Relaxed structures: Pnma NiGe(001) on I41/a CaWO4(001)

3 cells of NiGe(001) on 2 of CaWO4(001), with [100] along [100]; the film is strained by +1.6% and −1.8% in the plane and +0.3% along its normal. The learned potential PET-MAD placed the film on the substrate, for up to three pairs of terminations. DFT then relaxed up to 6 Å on each side of the interface, with the rest of the substrate held and the rest of the film rigid, and the same atoms of each slab alone.

The interface (14 Ca, 24 Ge, 24 Ni, 56 O and 14 W atoms), relaxed in r2SCAN+rVV10:
132
Lattice="5.2217 0 0 0 10.4434 0 0 0 44.8" pbc="T T F"
O 4.329 1.166 6.914
O 0.888 4.069 6.914
O 4.329 6.388 6.914
O 0.888 9.291 6.914
W 5.217 0.004 7.899
Ca 2.607 2.612 7.922
W 5.217 5.226 7.899
Ca 2.607 7.833 7.922
O 1.287 0.911 8.801
O 3.929 4.314 8.798
O 1.287 6.133 8.801
O 3.929 9.536 8.798
O 3.968 1.751 9.712
O 1.252 3.473 9.715
O 3.968 6.973 9.712
O 1.252 8.695 9.715
Ca 2.609 0.001 10.653
W 5.221 2.611 10.661
Ca 2.609 5.222 10.653
W 5.221 7.832 10.661
O 0.816 1.363 11.64
O 4.404 3.86 11.64
O 0.816 6.584 11.64
O 4.404 9.082 11.64
O 3.429 1.351 12.525
O 1.793 3.87 12.525
O 3.429 6.573 12.525
O 1.793 9.092 12.525
Ca 0 0 13.503
W 2.611 2.611 13.503
Ca 0 5.222 13.503
W 2.611 7.832 13.503
O 1.351 1.793 14.481
O 3.87 3.429 14.481
O 1.351 7.014 14.481
O 3.87 8.651 14.481
O 3.87 0.818 15.34
O 1.351 4.404 15.34
O 3.87 6.04 15.34
O 1.351 9.625 15.34
W 2.611 0 16.318
Ca 0 2.611 16.318
W 2.611 5.222 16.318
Ca 0 7.832 16.318
O 1.793 1.26 17.296
O 3.429 3.962 17.296
O 1.793 6.481 17.296
O 3.429 9.184 17.296
O 4.404 1.26 18.155
O 0.818 3.962 18.155
O 4.404 6.481 18.155
O 0.818 9.184 18.155
W 0 0 19.133
Ca 2.611 2.611 19.133
W 0 5.222 19.133
Ca 2.611 7.832 19.133
O 1.26 0.818 20.11
O 3.962 4.404 20.11
O 1.26 6.04 20.11
O 3.962 9.625 20.11
O 4.002 7.01 20.949
O 3.97 1.782 20.995
O 1.241 3.416 20.955
O 1.243 8.669 21.011
Ca 2.614 5.192 21.912
Ca 2.61 0.011 22.004
W 0.011 2.597 21.963
W 5.211 7.836 21.971
O 0.835 1.333 22.933
O 4.363 3.84 22.912
O 0.927 6.643 22.946
O 4.366 9.086 22.936
O 3.542 6.505 23.642
O 1.711 3.881 23.711
O 3.466 1.346 23.878
O 1.748 9.125 23.926
W 2.591 7.686 24.638
W 2.618 2.694 24.74
Ca 0.027 5.225 24.66
Ca 0.002 0.026 24.761
O 3.719 3.766 25.669
O 1.508 6.755 25.669
O 3.85 8.353 25.714
O 1.379 2.014 25.785
Ge 4.259 0.794 27.488
Ge 4.46 4.223 27.723
Ge 4.466 7.937 27.718
Ni 0.736 6.066 28.116
Ni 0.759 2.469 28.191
Ni 0.71 9.645 28.292
Ni 3.434 6.085 28.703
Ni 3.451 2.506 28.888
Ni 3.403 9.59 28.94
Ge 1.916 4.306 29.201
Ge 1.873 7.806 29.264
Ge 1.863 0.846 29.393
Ge 5.117 2.572 30.442
Ge 5.07 6.061 30.368
Ge 5.083 9.544 30.502
Ni 3.494 4.323 30.997
Ni 3.487 7.784 31.024
Ni 3.501 0.849 31.07
Ni 0.901 4.345 31.62
Ni 0.9 7.763 31.644
Ni 0.925 0.847 31.701
Ge 2.48 2.609 32.291
Ge 2.487 6.048 32.285
Ge 2.481 9.521 32.288
Ge 4.496 0.835 33.304
Ge 4.496 4.316 33.304
Ge 4.496 7.797 33.304
Ni 0.839 2.578 33.943
Ni 0.839 6.059 33.943
Ni 0.839 9.54 33.943
Ni 3.473 2.575 34.564
Ni 3.473 6.056 34.564
Ni 3.473 9.538 34.564
Ge 1.919 0.837 35.134
Ge 1.919 4.318 35.134
Ge 1.919 7.799 35.134
Ge 5.082 2.576 36.272
Ge 5.082 6.057 36.272
Ge 5.082 9.538 36.272
Ni 3.55 0.836 36.798
Ni 3.55 4.317 36.798
Ni 3.55 7.798 36.798
Ni 1.002 0.834 37.341
Ni 1.002 4.315 37.341
Ni 1.002 7.796 37.341
Ge 2.47 2.573 37.892
Ge 2.47 6.054 37.892
Ge 2.47 9.535 37.892

The strained slab of Pnma NiGe(001) alone (24 Ge and 24 Ni atoms), relaxed in r2SCAN+rVV10:
48
Lattice="5.2217 0 0 0 10.4434 0 0 0 24" pbc="T T F"
Ge 4.483 0.824 6.805
Ge 4.481 4.307 6.805
Ge 4.5 7.787 6.794
Ni 0.767 2.566 7.464
Ni 0.768 6.04 7.461
Ni 0.768 9.534 7.46
Ni 3.469 2.565 8.011
Ni 3.469 6.057 8.005
Ni 3.468 9.518 8.005
Ge 1.916 0.825 8.502
Ge 1.917 4.306 8.503
Ge 1.904 7.787 8.505
Ge 5.087 2.566 9.647
Ge 5.086 6.048 9.644
Ge 5.086 9.527 9.644
Ni 3.509 0.823 10.241
Ni 3.509 4.307 10.242
Ni 3.507 7.787 10.24
Ni 0.917 0.824 10.874
Ni 0.917 4.307 10.874
Ni 0.916 7.787 10.874
Ge 2.486 2.565 11.489
Ge 2.486 6.047 11.491
Ge 2.486 9.527 11.491
Ge 4.502 0.824 12.511
Ge 4.502 4.305 12.511
Ge 4.502 7.786 12.511
Ni 0.845 2.567 13.15
Ni 0.845 6.048 13.15
Ni 0.845 9.529 13.15
Ni 3.478 2.564 13.771
Ni 3.478 6.045 13.771
Ni 3.478 9.527 13.771
Ge 1.925 0.826 14.341
Ge 1.925 4.307 14.341
Ge 1.925 7.788 14.341
Ge 5.088 2.565 15.478
Ge 5.088 6.046 15.478
Ge 5.088 9.527 15.478
Ni 3.556 0.825 16.005
Ni 3.556 4.306 16.005
Ni 3.556 7.787 16.005
Ni 1.008 0.823 16.548
Ni 1.008 4.304 16.548
Ni 1.008 7.785 16.548
Ge 2.475 2.562 17.099
Ge 2.475 6.043 17.099
Ge 2.475 9.524 17.099
